Relaxed crystal structures

NaSbO3 (R-3), relaxed in rev-vdW-DF2:
{"group": "R-3", "cell": {"a": 5.364, "c": 15.971}, "sites": [["Na", "6c", 0, 0, 0.361], ["Sb", "6c", 0, 0, 0.1603], ["O", "18f", 0.3225, 0.0441, 0.2379]]}

KSbO3 (R-3), relaxed in rev-vdW-DF2:
{"group": "R-3", "cell": {"a": 5.448, "c": 18.248}, "sites": [["K", "6c", 0, 0, 0.3588], ["Sb", "6c", 0, 0, 0.1637], ["O", "18f", 0.3279, 0.0617, 0.23]]}

LiSbO3 (R-3), relaxed in rev-vdW-DF2:
{"group": "R-3", "cell": {"a": 5.252, "c": 14.453}, "sites": [["Li", "6c", 0, 0, 0.3696], ["Sb", "6c", 0, 0, 0.1578], ["O", "18f", 0.3185, 0.0232, 0.2439]]}

GaSbO3 (R-3), relaxed in rev-vdW-DF2:
{"group": "R-3", "cell": {"a": 5.081, "c": 20.299}, "sites": [["Ga", "6c", 0, 0, 0.1666], ["Sb", "6c", 0, 0, 0.3995], ["O", "18f", 0.0002, 0.3481, 0.5543]]}

InSbO3 (R-3), relaxed in rev-vdW-DF2:
{"group": "R-3", "cell": {"a": 5.437, "c": 19.934}, "sites": [["In", "6c", 0, 0, 0.1663], ["Sb", "6c", 0, 0, 0.3947], ["O", "18f", -0.0005, 0.328, 0.5596]]}
